Relaxed structures: I41/amd BaCu2O2(001) on F-43m CdS(100)

1 cell of BaCu2O2(001) on 2 of CdS(100), with [010] along [001]; the film is strained by +3.0% and +3.0% in the plane and −2.2% along its normal. The learned potential PET-MAD placed the film on the substrate, for up to three pairs of terminations. DFT then relaxed up to 6 Å on each side of the interface, with the rest of the substrate held and the rest of the film rigid, and the same atoms of each slab alone.

The interface (8 Ba, 16 Cd, 16 Cu, 16 O and 16 S atoms), relaxed in r2SCAN+rVV10:
72
Lattice="4.1451 4.1451 0 -4.1451 4.1451 0 0 0 56" pbc="T T F"
Cd 0.002 8.282 7.577
S -1.817 4.143 7.778
S 1.823 4.144 7.781
Cd -2.072 2.071 9.271
Cd -2.072 6.214 9.268
S 0.001 2.061 10.754
S 0 6.23 10.753
Cd 0 0 12.203
Cd 0 4.145 12.203
S -2.072 4.145 13.669
S 2.072 4.145 13.669
Cd -2.072 2.072 15.134
Cd 2.073 2.073 15.134
S 0 2.072 16.6
S 0 6.218 16.6
Cd 0 0 18.065
Cd 0 4.145 18.065
S -2.072 4.145 19.531
S 2.072 4.145 19.531
Cd -2.072 2.072 20.996
Cd 2.072 2.072 20.996
S 0 2.072 22.462
S 0 6.218 22.462
Cd 0 0 23.927
Cd 0 4.145 23.927
S -2.077 4.123 25.372
S 2.073 4.153 25.395
Cd -1.942 6.186 26.789
Cd -2.055 2.075 26.877
S 0.087 2.196 28.316
S 0.014 6.302 28.292
Cu -1.176 1.511 29.84
Cd 0.144 4.228 29.789
O 1.805 5.039 31.073
Ba 0.396 7.369 31.12
O -1.587 4.915 31.34
Cu 1.557 1.795 32.486
Cu -0.626 3.883 32.479
O 0.419 2.801 33.494
Ba 2.363 5.039 33.575
O 0.296 7.082 33.714
Cu -2.801 3.968 34.804
Cu -0.738 6.032 34.797
O -1.766 5 35.907
Ba 0.305 2.93 36.036
O 2.379 5.002 36.165
Cu 3.415 3.967 37.263
Cu 1.344 6.039 37.262
O 0.307 7.075 38.358
Ba -1.768 5.003 38.488
O 0.301 2.932 38.615
Cu -0.733 1.892 39.712
Cu 1.339 3.966 39.713
O 2.379 5 40.81
Ba 0.305 7.075 40.939
O -1.766 5.002 41.069
Cu 1.344 1.894 42.165
Cu -0.73 3.967 42.167
O 0.308 2.93 43.261
Ba 2.377 5.003 43.392
O 0.301 7.077 43.519
Cu -2.8 3.95 44.657
Cu -0.713 6.035 44.651
O -1.751 4.995 45.761
Ba 0.322 2.891 45.863
O 2.499 5.056 45.883
Cu 3.541 3.95 46.9
Cu 1.375 6.111 46.883
O 0.43 7.153 48.027
O 0.121 3.273 48.417
Cu 1.677 4.17 48.351
Ba -1.736 4.899 48.439

The strained slab of I41/amd BaCu2O2(001) alone (8 Ba, 16 Cu and 16 O atoms), relaxed in r2SCAN+rVV10:
40
Lattice="4.1451 4.1451 0 -4.1451 4.1451 0 0 0 30.72" pbc="T T F"
O 2.686 4.85 6.647
Cu -0.519 2.221 6.705
Ba 0.202 7.111 6.669
O -1.69 5.125 7.041
Cu -0.734 4.084 8.143
Cu 1.409 1.937 8.169
O 0.357 3.052 9.176
Ba 2.326 5.017 9.222
O 0.286 7.098 9.319
Cu -2.81 3.986 10.422
Cu -0.753 6.044 10.424
O -1.768 4.996 11.554
Ba 0.304 2.927 11.683
O 2.378 4.998 11.812
Cu 3.414 3.964 12.911
Cu 1.343 6.035 12.909
O 0.306 7.072 14.005
Ba -1.77 5 14.135
O 0.3 2.929 14.263
Cu -0.734 1.889 15.36
Cu 1.338 3.963 15.36
O 2.377 4.996 16.458
Ba 0.304 7.072 16.587
O -1.767 4.998 16.716
Cu 1.343 1.89 17.812
Cu -0.731 3.964 17.814
O 0.306 2.927 18.909
Ba 2.375 5 19.039
O 0.3 7.074 19.166
Cu -2.801 3.946 20.304
Cu -0.715 6.032 20.298
O -1.752 4.992 21.408
Ba 0.32 2.888 21.51
O 2.498 5.053 21.53
Cu 3.54 3.947 22.547
Cu 1.373 6.108 22.531
O 0.429 7.15 23.674
Cu 1.676 4.167 23.998
O 0.12 3.269 24.064
Ba -1.737 4.896 24.086

The interface (8 Ba, 16 Cd, 16 Cu, 16 O and 16 S atoms), relaxed in r2SCAN+rVV10:
72
Lattice="4.1451 4.1451 0 -4.1451 4.1451 0 0 0 56" pbc="T T F"
S 1.972 4.136 6.906
Cd 2.097 2.537 8.664
Cd 2.101 5.748 8.653
S 0.008 2.068 10.067
S 0.016 6.221 10.064
Cd -4.126 4.144 11.541
Cd -0.021 4.146 11.536
S -2.072 4.145 12.994
S 2.072 4.145 12.994
Cd -2.072 2.072 14.459
Cd 2.073 2.073 14.459
S 0 2.072 15.925
S 0 6.218 15.925
Cd 0 0 17.39
Cd 0 4.145 17.39
S -2.072 4.145 18.856
S 2.072 4.145 18.856
Cd -2.072 2.072 20.321
Cd 2.072 2.072 20.321
S 0 2.072 21.787
S 0 6.218 21.787
Cd 0 0 23.253
Cd 0 4.145 23.253
S -2.072 4.145 24.718
S 2.072 4.145 24.718
Cd 2.039 2.073 26.139
Cd 2.045 6.212 26.201
S 0.011 2.253 27.645
S -0.071 6.138 27.629
Cd -3.787 4.218 28.71
Cd 0.034 4.234 29.389
S -2.171 3.787 30.425
Cu 1.546 5.979 31.132
O 0.705 4.404 31.47
Ba 2.254 2.463 31.856
O -0.301 0.305 32.267
Cu -1.03 1.576 33.276
Cu -3.18 3.68 33.308
O -1.827 2.89 34.237
Ba 0.158 4.585 34.246
O 2.154 2.515 34.404
Cu 1.112 1.469 35.481
Cu 3.21 3.554 35.486
O 0.093 0.438 36.595
Ba -1.98 2.513 36.723
O 0.093 4.585 36.853
Cu -0.942 5.622 37.949
Cu 1.129 3.55 37.951
O 2.167 2.514 39.045
Ba 0.091 0.442 39.176
O -1.985 2.516 39.303
Cu -0.947 3.55 40.401
Cu 1.127 5.62 40.4
O 0.093 4.583 41.498
Ba 2.165 2.513 41.627
O 0.093 0.44 41.756
Cu -0.942 1.477 42.853
Cu -3.016 3.55 42.855
O -1.978 2.514 43.949
Ba 0.091 4.587 44.079
O 2.16 2.516 44.207
Cu 1.146 1.473 45.339
Cu 3.204 3.533 45.345
O 0.108 0.433 46.448
Ba -1.964 2.475 46.551
O 0.213 4.64 46.571
Cu 1.255 3.533 47.588
Cu -0.911 5.694 47.571
O 2.289 2.591 48.715
Cu -0.609 3.754 49.039
Ba 0.124 0.337 49.127
O -2.165 2.856 49.104
